Relaxed point defects in Sr2BN2F (Pnma)

Each is one defect in a periodic cell, named by the atoms that it adds and removes. Nearby atoms may have rearranged, and its site needn't be the most stable one. Unless it was free, the lattice is the bulk crystal's, which may come from another functional.

F in place of one N atom (B12F13N23Sr24, charge +1, atomic moments summing to 0.5 μB), loosely relaxed in r2SCAN:
72
Lattice="-9.8625 0 0 0 0 -10.1991 0 -11.7235 0" pbc="T T T"
Sr -6.674 -4.87 -9.985
Sr -6.627 -8.709 -9.861
Sr -6.67 -1.004 -9.923
N -1.443 -8.791 -9.529
N -1.454 -4.861 -9.525
N -1.455 -0.951 -9.543
F -5.399 -10.743 -9.157
F -5.366 -2.93 -9.174
F -5.342 -6.773 -9.142
Sr -9.641 -10.742 -8.591
Sr -9.617 -6.819 -8.522
Sr -9.625 -2.932 -8.533
B -2.257 -0.971 -8.454
B -2.254 -8.791 -8.447
B -2.245 -4.876 -8.43
N -8.093 -8.835 -7.768
N -8.072 -4.876 -7.846
N -8.094 -0.921 -7.797
N -3.129 -8.795 -7.446
N -3.097 -4.902 -7.411
N -3.125 -0.993 -7.448
B -7.174 -8.797 -6.807
B -7.191 -4.892 -6.85
Sr -4.654 -2.977 -6.767
B -7.167 -0.993 -6.846
Sr -4.649 -10.758 -6.749
Sr -4.649 -6.819 -6.731
F -0.558 -10.757 -6.205
F -0.466 -6.86 -6.097
F -0.465 -2.933 -6.108
N -6.38 -4.902 -5.771
N -6.347 -1.003 -5.777
N -6.359 -8.816 -5.733
Sr -1.76 -8.795 -5.293
Sr -1.725 -4.896 -5.282
Sr -1.753 -0.999 -5.309
Sr -8.225 -10.772 -5.156
Sr -8.133 -6.842 -4.877
Sr -8.124 -2.948 -4.894
N -3.557 -10.76 -4.357
N -3.51 -6.871 -4.386
N -3.486 -2.946 -4.415
F -9.367 -8.883 -4.094
F -9.392 -4.886 -4.06
F -9.383 -0.932 -4.108
Sr -5.122 -1.098 -3.511
Sr -5.167 -8.71 -3.445
Sr -5.209 -4.892 -3.443
B -2.699 -10.75 -3.311
B -2.671 -6.842 -3.328
B -2.663 -2.945 -3.344
F -6.955 -11.055 -2.959
N -6.735 -2.895 -2.755
N -6.748 -6.827 -2.749
N -1.768 -6.818 -2.357
N -1.779 -2.931 -2.356
N -1.785 -10.732 -2.346
B -7.498 -10.431 -1.744
Sr -0.26 -8.746 -1.667
B -7.601 -6.853 -1.728
B -7.598 -2.902 -1.743
Sr -0.25 -0.996 -1.687
Sr -0.231 -4.875 -1.634
F -4.55 -0.895 -1.078
F -4.49 -8.789 -1.029
F -4.473 -4.869 -1.035
N -8.306 -10.844 -0.785
N -8.396 -2.911 -0.654
N -8.392 -6.853 -0.634
Sr -3.192 -10.73 -0.202
Sr -3.174 -6.813 -0.214
Sr -3.189 -2.911 -0.23

F in place of one Sr atom (B12F13N24Sr23, charge -1, atomic moments summing to 1.4 μB), relaxed in r2SCAN:
72
Lattice="-9.8625 0 0 0 0 -10.1991 0 -11.7235 0" pbc="T T T"
Sr -6.598 -8.795 -10.093
Sr -6.599 -0.97 -10.094
Sr -6.706 -4.883 -10.011
N -1.477 -8.755 -9.487
N -1.407 -4.876 -9.529
N -1.474 -0.998 -9.49
F -5.415 -6.809 -9.176
F -5.413 -2.957 -9.177
F -5.478 -10.747 -9.053
Sr -9.696 -10.744 -8.571
Sr -9.64 -6.826 -8.6
Sr -9.639 -2.937 -8.598
B -2.323 -8.788 -8.436
B -2.206 -4.883 -8.448
B -2.318 -0.981 -8.437
N -8.077 -8.791 -7.986
N -8.081 -0.976 -7.984
N -8.076 -4.884 -7.862
N -3.23 -8.816 -7.467
N -3.081 -4.893 -7.453
N -3.224 -0.973 -7.468
B -7.239 -8.68 -6.967
B -7.238 -1.089 -6.971
B -7.205 -4.887 -6.856
Sr -4.621 -6.798 -6.766
Sr -4.619 -2.986 -6.766
Sr -4.78 -10.752 -6.661
F -0.656 -10.752 -6.318
F -0.481 -6.817 -6.195
F -0.48 -2.962 -6.194
N -6.383 -8.431 -5.971
N -6.376 -1.339 -5.978
N -6.391 -4.889 -5.782
Sr -1.725 -8.841 -5.347
Sr -1.746 -4.887 -5.271
Sr -1.723 -0.942 -5.346
Sr -8.179 -6.86 -4.86
Sr -8.177 -2.911 -4.866
F -6.262 -10.755 -4.736
N -3.385 -10.755 -4.445
N -3.487 -6.855 -4.441
N -3.49 -2.933 -4.441
F -9.431 -4.884 -4.073
F -9.579 -8.567 -3.996
F -9.571 -1.199 -3.997
Sr -5.311 -8.928 -3.487
Sr -5.203 -4.887 -3.453
Sr -5.307 -0.844 -3.485
B -2.665 -10.749 -3.31
B -2.709 -6.835 -3.339
B -2.71 -2.937 -3.34
N -6.742 -6.869 -2.756
N -6.742 -2.905 -2.759
N -1.866 -6.767 -2.314
N -1.864 -2.988 -2.317
N -1.891 -10.741 -2.232
N -6.277 -10.745 -1.876
B -7.628 -6.841 -1.766
B -7.626 -2.926 -1.767
Sr -0.323 -8.799 -1.673
Sr -0.269 -4.88 -1.671
Sr -0.319 -0.96 -1.674
B -7.548 -10.743 -1.501
F -4.399 -8.681 -1.04
F -4.519 -4.882 -1.018
F -4.399 -1.084 -1.04
N -8.644 -10.739 -0.728
N -8.435 -6.816 -0.687
N -8.433 -2.946 -0.687
Sr -3.333 -10.743 -0.194
Sr -3.198 -6.801 -0.187
Sr -3.198 -2.963 -0.19

F in place of one Sr atom (B12F13N24Sr23, charge -3), loosely relaxed in r2SCAN:
72
Lattice="-9.8625 0 0 0 0 -10.1991 0 -11.7235 0" pbc="T T T"
Sr -6.596 -8.792 -10.019
Sr -6.705 -4.883 -10.007
Sr -6.597 -0.977 -10.023
N -1.485 -8.747 -9.494
N -1.372 -4.886 -9.546
N -1.484 -1.022 -9.492
F -5.384 -6.775 -9.184
F -5.383 -2.996 -9.184
F -5.451 -10.747 -9.013
Sr -9.591 -6.87 -8.575
Sr -9.593 -2.905 -8.578
Sr -9.583 -10.744 -8.491
B -2.161 -4.886 -8.457
B -2.317 -8.793 -8.432
B -2.315 -0.977 -8.429
N -8.073 -8.776 -7.971
N -8.071 -0.993 -7.972
N -8.054 -4.885 -7.85
N -3.219 -8.825 -7.458
N -3.041 -4.887 -7.468
N -3.216 -0.946 -7.455
B -7.2 -8.629 -6.967
B -7.198 -1.142 -6.968
Sr -4.63 -6.801 -6.75
B -7.176 -4.885 -6.847
Sr -4.635 -2.967 -6.75
Sr -4.947 -10.75 -6.585
F -0.67 -10.745 -6.272
F -0.49 -6.818 -6.187
F -0.488 -2.953 -6.185
N -6.344 -8.391 -5.971
N -6.343 -1.381 -5.972
N -6.366 -4.887 -5.775
Sr -1.749 -8.837 -5.345
Sr -1.734 -4.886 -5.285
Sr -1.749 -0.936 -5.34
Sr -8.132 -6.9 -4.923
Sr -8.129 -2.87 -4.92
F -6.316 -10.749 -4.585
N -3.412 -10.746 -4.426
N -3.457 -6.824 -4.426
N -3.457 -2.948 -4.426
F -9.411 -4.886 -4.096
F -9.605 -8.533 -3.976
F -9.601 -1.233 -3.974
Sr -5.358 -8.92 -3.485
Sr -5.198 -4.882 -3.475
Sr -5.359 -0.852 -3.486
B -2.685 -10.746 -3.296
B -2.687 -6.819 -3.318
B -2.687 -2.953 -3.319
N -6.742 -6.843 -2.774
N -6.741 -2.929 -2.772
N -1.851 -6.771 -2.287
N -1.85 -3.001 -2.289
N -1.9 -10.747 -2.226
N -6.22 -10.747 -1.776
B -7.616 -6.838 -1.774
B -7.615 -2.934 -1.773
Sr -0.248 -4.881 -1.674
Sr -0.315 -8.825 -1.641
Sr -0.314 -0.951 -1.643
B -7.503 -10.748 -1.445
F -4.39 -8.653 -1.008
F -4.509 -4.889 -1.025
F -4.391 -1.117 -1.01
N -8.645 -10.748 -0.734
N -8.418 -6.814 -0.693
N -8.417 -2.957 -0.692
Sr -3.35 -10.748 -0.18
Sr -3.16 -6.8 -0.158
Sr -3.161 -2.971 -0.161

F in place of one Sr atom (B12F13N24Sr23, charge -2, atomic moments summing to 0.7 μB), relaxed in r2SCAN:
72
Lattice="-9.8625 0 0 0 0 -10.1991 0 -11.7235 0" pbc="T T T"
Sr -6.604 -8.801 -10.071
Sr -6.604 -0.966 -10.067
Sr -6.703 -4.885 -10.013
N -1.485 -8.75 -9.496
N -1.391 -4.877 -9.537
N -1.48 -1.008 -9.497
F -5.406 -6.798 -9.188
F -5.404 -2.973 -9.189
F -5.462 -10.744 -9.048
Sr -9.645 -10.747 -8.55
Sr -9.616 -6.849 -8.59
Sr -9.61 -2.915 -8.593
B -2.187 -4.884 -8.455
B -2.326 -8.794 -8.441
B -2.321 -0.976 -8.442
N -8.071 -8.794 -7.978
N -8.07 -0.977 -7.981
N -8.069 -4.886 -7.865
N -3.23 -8.826 -7.469
N -3.068 -4.893 -7.466
N -3.225 -0.957 -7.47
B -7.219 -8.641 -6.969
B -7.216 -1.13 -6.971
B -7.197 -4.888 -6.859
Sr -4.623 -6.797 -6.77
Sr -4.626 -2.976 -6.766
Sr -4.865 -10.755 -6.635
F -0.672 -10.752 -6.303
F -0.487 -6.825 -6.196
F -0.486 -2.954 -6.198
N -6.369 -8.381 -5.971
N -6.367 -1.386 -5.972
N -6.385 -4.889 -5.786
Sr -1.748 -8.843 -5.343
Sr -1.743 -4.888 -5.28
Sr -1.747 -0.939 -5.343
Sr -8.172 -6.868 -4.889
Sr -8.166 -2.899 -4.898
F -6.297 -10.73 -4.709
N -3.409 -10.757 -4.445
N -3.475 -6.841 -4.44
N -3.473 -2.947 -4.441
F -9.428 -4.883 -4.086
F -9.594 -8.555 -3.991
F -9.587 -1.211 -3.993
Sr -5.337 -8.931 -3.495
Sr -5.196 -4.885 -3.466
Sr -5.349 -0.834 -3.504
B -2.684 -10.75 -3.314
B -2.702 -6.829 -3.334
B -2.701 -2.944 -3.336
N -6.75 -6.855 -2.764
N -6.75 -2.919 -2.769
N -1.861 -6.768 -2.307
N -1.859 -2.989 -2.308
N -1.9 -10.742 -2.244
N -6.255 -10.747 -1.836
B -7.63 -6.839 -1.77
B -7.628 -2.929 -1.773
Sr -0.327 -8.819 -1.663
Sr -0.268 -4.879 -1.679
Sr -0.327 -0.943 -1.666
B -7.531 -10.745 -1.477
F -4.401 -8.666 -1.031
F -4.515 -4.883 -1.026
F -4.402 -1.1 -1.033
N -8.652 -10.742 -0.735
N -8.435 -6.816 -0.69
N -8.433 -2.948 -0.693
Sr -3.347 -10.746 -0.211
Sr -3.189 -6.805 -0.181
Sr -3.188 -2.957 -0.186

F in place of one B atom (B11F13N24Sr24, charge -4), loosely relaxed in r2SCAN:
72
Lattice="-9.8625 0 0 0 0 -10.1991 0 -11.7235 0" pbc="T T T"
Sr -3.421 -10.747 -10.073
Sr -6.615 -4.88 -10.041
N -1.34 -4.881 -9.529
N -1.47 -8.643 -9.414
N -1.465 -1.117 -9.417
F -5.601 -10.747 -9.059
F -5.289 -6.664 -9.103
F -5.277 -3.116 -9.093
Sr -9.483 -6.889 -8.618
Sr -9.474 -2.876 -8.623
Sr -9.536 -10.742 -8.528
B -2.138 -4.889 -8.446
B -2.255 -8.747 -8.333
B -2.247 -1.03 -8.331
N -7.948 -8.731 -7.887
N -7.997 -4.883 -7.861
N -7.961 -1.029 -7.885
N -3.025 -4.9 -7.458
N -3.128 -8.889 -7.338
N -3.116 -0.911 -7.331
B -7.085 -4.903 -6.899
B -7.148 -8.815 -6.832
Sr -4.611 -6.914 -6.754
B -7.149 -0.976 -6.838
Sr -4.604 -2.888 -6.747
Sr -4.741 -10.763 -6.608
F -0.435 -10.751 -6.237
F -0.372 -6.874 -6.18
F -0.372 -2.925 -6.186
N -6.258 -4.914 -5.832
N -6.369 -8.81 -5.718
N -6.36 -1.005 -5.73
Sr -1.641 -4.9 -5.373
Sr -1.598 -8.912 -5.228
Sr -1.573 -0.884 -5.219
Sr -7.981 -2.973 -4.961
Sr -7.993 -6.844 -4.947
N -3.351 -10.766 -4.457
N -3.352 -6.797 -4.497
N -3.347 -3.018 -4.496
Sr -7.945 -10.772 -4.247
F -9.34 -4.899 -4.113
F -9.302 -8.508 -3.957
F -9.277 -1.327 -3.947
F -0.4 -10.803 -3.66
Sr -5.066 -4.902 -3.475
B -2.619 -6.807 -3.367
B -2.617 -2.979 -3.366
Sr -5.047 -8.879 -3.279
Sr -5.04 -0.932 -3.286
B -2.857 -10.748 -3.204
N -6.639 -6.792 -2.781
N -6.633 -3.016 -2.786
N -6.284 -10.77 -2.509
N -1.833 -6.81 -2.301
N -1.834 -2.938 -2.297
N -2.394 -10.721 -1.976
B -7.562 -6.779 -1.823
B -7.556 -2.997 -1.829
Sr -0.238 -4.877 -1.689
Sr -0.419 -0.74 -1.651
Sr -0.415 -9.021 -1.641
F -4.414 -4.886 -1.062
F -4.501 -8.666 -0.806
N -8.402 -6.775 -0.772
N -8.397 -2.978 -0.777
F -4.485 -1.106 -0.808
N -8.82 -10.74 -0.589
Sr -6.93 -9.116 -0.262
Sr -6.917 -0.628 -0.305
Sr -3.153 -6.82 -0.145
Sr -3.15 -2.95 -0.144

F in place of one B atom (B11F13N24Sr24, charge -3, atomic moments summing to 0.7 μB), loosely relaxed in r2SCAN:
72
Lattice="-9.8625 0 0 0 0 -10.1991 0 -11.7235 0" pbc="T T T"
Sr -3.356 -10.748 -10.056
Sr -6.611 -4.883 -10.039
N -1.358 -4.88 -9.517
N -1.418 -8.692 -9.429
N -1.42 -1.069 -9.433
F -5.33 -6.76 -9.142
F -5.318 -3.02 -9.137
F -5.539 -10.748 -9.036
Sr -9.488 -6.873 -8.609
Sr -9.487 -2.895 -8.614
Sr -9.517 -10.744 -8.544
B -2.171 -4.891 -8.445
B -2.212 -8.767 -8.349
B -2.211 -1.013 -8.349
N -7.948 -8.748 -7.885
N -7.987 -4.882 -7.86
N -7.953 -1.016 -7.887
N -3.071 -4.907 -7.467
N -3.102 -8.888 -7.367
N -3.098 -0.919 -7.362
B -7.075 -4.899 -6.897
B -7.152 -8.832 -6.827
Sr -4.616 -6.922 -6.76
Sr -4.615 -2.885 -6.754
B -7.152 -0.96 -6.831
Sr -4.716 -10.764 -6.624
F -0.377 -10.759 -6.231
F -0.391 -6.868 -6.181
F -0.39 -2.931 -6.184
N -6.252 -4.911 -5.828
N -6.381 -8.837 -5.707
N -6.376 -0.976 -5.714
Sr -1.67 -4.901 -5.366
Sr -1.615 -8.91 -5.232
Sr -1.606 -0.892 -5.229
Sr -8 -6.819 -4.953
Sr -7.995 -2.985 -4.959
N -3.38 -6.834 -4.475
N -3.378 -2.987 -4.477
Sr -8.02 -10.762 -4.385
N -3.419 -10.773 -4.414
F -9.358 -4.896 -4.11
F -9.302 -8.507 -4.005
F -9.288 -1.294 -4.006
F -0.394 -10.771 -3.641
Sr -5.076 -4.9 -3.463
B -2.629 -6.836 -3.356
B -2.628 -2.955 -3.358
Sr -5.112 -8.86 -3.298
Sr -5.109 -0.949 -3.305
B -2.873 -10.752 -3.177
N -6.643 -6.806 -2.777
N -6.641 -3.001 -2.779
N -6.468 -10.769 -2.413
N -1.825 -6.83 -2.301
N -1.824 -2.923 -2.303
N -2.361 -10.722 -1.968
B -7.567 -6.797 -1.819
B -7.565 -2.98 -1.82
Sr -0.362 -8.99 -1.688
Sr -0.241 -4.878 -1.678
Sr -0.363 -0.773 -1.69
F -4.405 -4.886 -1.038
F -4.466 -1.071 -0.853
F -4.475 -8.701 -0.849
N -8.406 -6.792 -0.766
N -8.405 -2.965 -0.768
N -8.682 -10.741 -0.585
Sr -3.143 -2.934 -0.152
Sr -6.84 -0.719 -0.154
Sr -6.841 -9.041 -0.139
Sr -3.149 -6.838 -0.148

N in place of one F atom (B12F11N25Sr24, charge -2), loosely relaxed in r2SCAN:
72
Lattice="-9.8625 0 0 0 0 -10.1991 0 -11.7235 0" pbc="T T T"
Sr -6.687 -4.886 -10
Sr -6.562 -8.913 -9.912
Sr -6.561 -0.855 -9.914
N -1.471 -8.773 -9.553
N -1.482 -4.884 -9.531
N -1.469 -1 -9.549
N -5.33 -10.747 -9.163
F -5.344 -6.794 -9.168
F -5.341 -2.978 -9.166
Sr -9.617 -10.745 -8.557
Sr -9.634 -6.842 -8.557
Sr -9.63 -2.928 -8.553
B -2.207 -8.754 -8.419
B -2.271 -4.884 -8.435
B -2.206 -1.018 -8.416
N -8.074 -4.885 -7.859
N -8.182 -8.751 -7.771
N -8.185 -1.024 -7.77
N -3.115 -4.884 -7.411
N -2.963 -8.685 -7.333
N -2.962 -1.088 -7.33
Sr -4.625 -10.742 -6.917
B -7.219 -8.771 -6.858
B -7.185 -4.885 -6.871
B -7.221 -1.004 -6.857
Sr -4.649 -6.87 -6.765
Sr -4.642 -2.911 -6.76
F -0.483 -10.749 -6.1
F -0.466 -6.805 -6.087
F -0.464 -2.968 -6.088
N -6.377 -8.756 -5.803
N -6.375 -4.885 -5.794
N -6.378 -1.019 -5.803
Sr -1.762 -4.881 -5.274
Sr -1.716 -8.802 -5.209
Sr -1.718 -0.976 -5.211
Sr -8.125 -10.744 -4.972
Sr -8.116 -6.844 -4.931
Sr -8.12 -2.933 -4.93
N -3.533 -10.747 -4.368
N -3.523 -6.817 -4.393
N -3.525 -2.954 -4.394
F -9.35 -8.78 -4.07
F -9.392 -4.887 -4.086
F -9.353 -0.991 -4.075
Sr -5.234 -8.814 -3.49
Sr -5.226 -4.884 -3.457
Sr -5.228 -0.957 -3.491
B -2.66 -10.748 -3.342
B -2.694 -6.828 -3.332
B -2.695 -2.944 -3.333
N -6.801 -10.746 -2.811
N -6.772 -6.828 -2.776
N -6.772 -2.944 -2.776
N -1.686 -10.749 -2.442
N -1.776 -6.838 -2.372
N -1.778 -2.935 -2.373
B -7.65 -10.747 -1.785
B -7.63 -6.831 -1.757
B -7.63 -2.942 -1.757
Sr -0.243 -4.884 -1.651
Sr -0.233 -8.813 -1.634
Sr -0.23 -0.961 -1.634
F -4.427 -8.672 -1.19
F -4.424 -1.102 -1.187
F -4.471 -4.886 -1.053
N -8.467 -10.746 -0.714
N -8.45 -6.786 -0.689
N -8.45 -2.988 -0.688
Sr -3.315 -10.749 -0.252
Sr -3.176 -6.856 -0.22
Sr -3.175 -2.917 -0.224

N in place of one Sr atom (B12F12N25Sr23, charge -3), relaxed in r2SCAN:
72
Lattice="-9.8625 0 0 0 0 -10.1991 0 -11.7235 0" pbc="T T T"
Sr -6.641 -8.84 -10.073
Sr -6.638 -0.931 -10.075
Sr -6.694 -4.886 -10.022
N -1.458 -8.791 -9.555
N -1.46 -0.987 -9.553
N -1.374 -4.89 -9.538
F -5.407 -6.794 -9.19
F -5.404 -2.977 -9.19
F -5.405 -10.749 -9.116
Sr -9.552 -10.75 -8.554
Sr -9.577 -6.878 -8.61
Sr -9.579 -2.895 -8.608
B -2.29 -8.812 -8.495
B -2.181 -4.886 -8.461
B -2.291 -0.959 -8.492
N -8.043 -8.763 -7.935
N -8.069 -4.888 -7.881
N -8.045 -1.012 -7.935
N -3.19 -8.781 -7.517
N -3.091 -4.881 -7.497
N -3.188 -0.977 -7.512
B -7.166 -8.744 -6.928
B -7.189 -4.885 -6.881
B -7.165 -1.021 -6.931
Sr -4.67 -6.837 -6.759
Sr -4.667 -2.924 -6.761
Sr -4.817 -10.744 -6.723
F -0.728 -10.743 -6.331
F -0.499 -6.822 -6.233
F -0.496 -2.944 -6.234
N -6.294 -8.61 -5.917
N -6.292 -1.149 -5.92
N -6.37 -4.884 -5.814
Sr -1.778 -8.824 -5.367
Sr -1.776 -0.938 -5.368
Sr -1.737 -4.883 -5.325
Sr -8.135 -6.931 -4.972
Sr -8.133 -2.833 -4.976
N -3.576 -10.741 -4.476
N -3.452 -2.954 -4.452
N -3.45 -6.807 -4.449
F -9.395 -4.882 -4.144
F -9.656 -8.499 -4.038
F -9.657 -1.276 -4.035
Sr -5.189 -4.879 -3.494
B -2.77 -10.746 -3.398
Sr -5.396 -8.914 -3.445
Sr -5.399 -0.85 -3.446
B -2.685 -6.815 -3.335
B -2.687 -2.952 -3.338
N -7.107 -10.739 -3.111
N -6.759 -6.812 -2.809
N -6.763 -2.955 -2.813
N -1.894 -10.75 -2.402
N -1.853 -6.782 -2.3
N -1.857 -2.997 -2.301
N -6.053 -10.748 -1.753
B -7.624 -6.823 -1.804
B -7.625 -2.95 -1.805
B -7.539 -10.748 -1.748
Sr -0.258 -8.864 -1.704
Sr -0.255 -4.886 -1.712
Sr -0.262 -0.917 -1.702
F -4.384 -8.61 -1.012
F -4.504 -4.885 -1.035
F -4.385 -1.168 -1.016
N -8.513 -10.751 -0.736
N -8.422 -6.819 -0.719
N -8.423 -2.958 -0.719
Sr -3.349 -10.751 -0.336
Sr -3.156 -6.798 -0.157
Sr -3.155 -2.979 -0.157

N in place of one B atom (B11F12N25Sr24, charge +2), relaxed in r2SCAN:
72
Lattice="-9.8625 0 0 0 0 -10.1991 0 -11.7235 0" pbc="T T T"
Sr -6.7 -4.885 -10.022
Sr -6.596 -8.665 -9.854
Sr -6.595 -1.104 -9.856
N -1.442 -8.816 -9.544
N -1.441 -4.885 -9.534
N -1.441 -0.955 -9.545
F -5.463 -10.746 -9.219
F -5.362 -6.766 -9.147
F -5.36 -3.003 -9.146
Sr -9.707 -10.745 -8.497
B -2.262 -8.796 -8.469
Sr -9.625 -6.831 -8.533
Sr -9.625 -2.942 -8.532
B -2.261 -0.974 -8.469
B -2.23 -4.885 -8.438
N -8.057 -4.885 -7.874
N -8.087 -8.869 -7.814
N -8.088 -0.902 -7.814
N -3.143 -8.786 -7.475
N -3.142 -0.983 -7.475
N -3.087 -4.884 -7.424
B -7.194 -4.884 -6.861
Sr -4.657 -10.744 -6.756
B -7.179 -8.803 -6.841
B -7.179 -0.967 -6.842
Sr -4.654 -6.797 -6.747
Sr -4.652 -2.974 -6.745
F -0.531 -10.746 -6.163
F -0.439 -6.861 -6.101
F -0.438 -2.909 -6.102
N -6.366 -8.796 -5.766
N -6.395 -4.884 -5.77
N -6.366 -0.973 -5.767
Sr -1.755 -8.78 -5.317
Sr -1.702 -4.884 -5.293
Sr -1.756 -0.99 -5.317
Sr -8.197 -10.745 -5.119
Sr -8.117 -6.837 -4.871
Sr -8.117 -2.934 -4.871
N -3.512 -10.746 -4.38
N -3.484 -6.834 -4.423
N -3.484 -2.932 -4.423
F -9.364 -8.873 -4.053
F -9.365 -0.896 -4.055
F -9.378 -4.885 -4.046
Sr -5.083 -8.689 -3.51
Sr -5.08 -1.081 -3.51
Sr -5.209 -4.882 -3.438
B -2.668 -10.747 -3.322
B -2.675 -6.813 -3.346
B -2.675 -2.956 -3.346
N -6.843 -10.747 -2.718
N -6.72 -6.896 -2.739
N -6.721 -2.87 -2.74
N -1.774 -10.748 -2.336
N -1.806 -6.8 -2.344
N -1.805 -2.971 -2.344
N -7.56 -10.746 -1.786
Sr -0.36 -8.69 -1.692
B -7.597 -6.915 -1.741
B -7.598 -2.854 -1.741
Sr -0.36 -1.08 -1.694
Sr -0.233 -4.886 -1.634
F -4.537 -8.827 -1.053
F -4.536 -0.944 -1.052
F -4.493 -4.885 -1.033
N -8.273 -10.745 -0.832
N -8.404 -6.931 -0.656
N -8.404 -2.839 -0.656
Sr -3.207 -10.747 -0.214
Sr -3.194 -6.812 -0.203
Sr -3.194 -2.96 -0.204

N in place of one B atom (B11F12N25Sr24, charge +1, atomic moments summing to 0.6 μB), loosely relaxed in r2SCAN:
72
Lattice="-9.8625 0 0 0 0 -10.1991 0 -11.7235 0" pbc="T T T"
Sr -6.645 -8.746 -10.003
Sr -6.681 -4.892 -10.002
Sr -6.634 -1.056 -9.902
N -1.43 -8.816 -9.542
N -1.451 -4.889 -9.522
N -1.434 -0.959 -9.529
F -5.421 -10.742 -9.207
F -5.387 -6.835 -9.184
F -5.368 -2.976 -9.152
Sr -9.626 -10.752 -8.527
B -2.248 -8.801 -8.466
Sr -9.609 -6.838 -8.549
Sr -9.618 -2.946 -8.531
B -2.251 -0.967 -8.452
B -2.252 -4.887 -8.434
N -8.052 -8.832 -7.88
N -8.062 -4.889 -7.863
N -8.078 -0.959 -7.811
N -3.135 -8.789 -7.476
N -3.133 -0.972 -7.458
N -3.122 -4.882 -7.429
B -7.187 -8.809 -6.87
B -7.187 -4.878 -6.862
Sr -4.669 -10.74 -6.768
Sr -4.674 -6.82 -6.767
B -7.188 -0.958 -6.822
Sr -4.663 -2.944 -6.743
F -0.478 -10.738 -6.15
F -0.458 -6.841 -6.127
F -0.463 -2.922 -6.108
N -6.397 -8.806 -5.774
N -6.382 -4.872 -5.777
N -6.378 -0.942 -5.743
Sr -1.757 -8.777 -5.331
Sr -1.734 -4.886 -5.297
Sr -1.744 -0.976 -5.312
Sr -8.17 -10.726 -4.967
Sr -8.123 -6.824 -4.899
Sr -8.125 -2.93 -4.889
N -3.509 -10.736 -4.39
N -3.497 -6.85 -4.426
N -3.49 -2.908 -4.41
F -9.411 -8.798 -4.09
F -9.399 -4.879 -4.065
F -9.379 -0.935 -4.06
Sr -5.155 -8.722 -3.493
Sr -5.156 -1.022 -3.457
Sr -5.196 -4.88 -3.446
B -2.669 -10.741 -3.331
B -2.684 -6.832 -3.349
B -2.675 -2.925 -3.336
N -6.726 -6.848 -2.76
N -6.732 -2.908 -2.754
N -6.873 -10.643 -2.645
N -1.806 -6.814 -2.353
N -1.77 -10.752 -2.35
N -1.796 -2.936 -2.34
B -7.608 -6.847 -1.766
Sr -0.292 -8.73 -1.693
B -7.603 -2.9 -1.749
Sr -0.288 -1.031 -1.668
N -7.459 -11.059 -1.631
Sr -0.25 -4.884 -1.644
F -4.487 -8.818 -1.068
F -4.477 -4.883 -1.029
F -4.496 -0.963 -1.032
N -8.318 -10.713 -0.765
N -8.416 -6.852 -0.684
N -8.407 -2.895 -0.663
Sr -3.185 -10.748 -0.209
Sr -3.192 -6.832 -0.209
Sr -3.189 -2.943 -0.198

Sr in place of one F atom (B12F11N24Sr25, charge +1), loosely relaxed in r2SCAN:
72
Lattice="-9.8625 0 0 0 0 -10.1991 0 -11.7235 0" pbc="T T T"
Sr -6.684 -4.885 -10.003
N -1.556 -8.786 -9.576
N -1.49 -4.891 -9.581
N -1.561 -1 -9.579
F -5.28 -6.759 -9.241
F -5.284 -3.007 -9.239
Sr -9.643 -6.785 -8.554
Sr -9.647 -2.991 -8.555
Sr -0.25 -10.76 -8.491
B -2.262 -4.886 -8.472
Sr -7.09 -10.742 -8.386
B -2.26 -8.741 -8.422
B -2.265 -1.035 -8.424
N -7.983 -8.55 -7.938
N -8.064 -4.884 -7.887
N -8.014 -1.197 -7.93
N -3.076 -4.879 -7.426
N -2.907 -8.745 -7.267
N -2.91 -1.013 -7.268
B -7.175 -8.612 -6.878
B -7.179 -4.884 -6.896
B -7.193 -1.151 -6.878
Sr -4.607 -6.834 -6.799
Sr -4.609 -2.929 -6.798
Sr -4.307 -10.741 -6.645
F -0.404 -6.819 -6.092
F -0.406 -2.95 -6.092
F -0.371 -10.744 -6.031
N -6.382 -8.847 -5.821
N -6.367 -4.885 -5.816
N -6.389 -0.93 -5.826
Sr -1.724 -4.883 -5.298
Sr -1.616 -8.736 -5.13
Sr -1.617 -1.032 -5.13
Sr -8.098 -6.798 -4.897
Sr -8.1 -2.976 -4.896
Sr -8.073 -10.747 -4.752
N -3.535 -6.812 -4.433
N -3.536 -2.95 -4.434
N -3.474 -10.744 -4.319
F -9.371 -4.887 -4.07
F -9.277 -8.759 -4.001
F -9.279 -1.015 -4.003
Sr -5.162 -8.787 -3.542
Sr -5.181 -4.884 -3.496
Sr -5.164 -0.984 -3.545
B -2.694 -6.83 -3.384
B -2.695 -2.941 -3.385
B -2.582 -10.748 -3.312
N -6.713 -6.867 -2.724
N -6.714 -2.905 -2.724
N -6.743 -10.747 -2.584
N -1.746 -6.889 -2.456
N -1.747 -2.893 -2.456
N -1.617 -10.753 -2.406
B -7.68 -6.737 -1.822
B -7.679 -3.036 -1.821
Sr -0.293 -4.887 -1.696
Sr -0.215 -8.78 -1.61
Sr -0.217 -1.002 -1.612
B -7.575 -10.748 -1.545
F -4.369 -8.698 -1.22
F -4.373 -1.08 -1.222
F -4.469 -4.889 -1.111
N -8.488 -6.73 -0.747
N -8.486 -3.043 -0.744
Sr -3.27 -10.751 -0.377
N -8.346 -10.75 -0.429
Sr -3.13 -6.804 -0.312
Sr -3.134 -2.975 -0.315
Sr -6.55 -8.461 -0.162
Sr -6.556 -1.307 -0.161
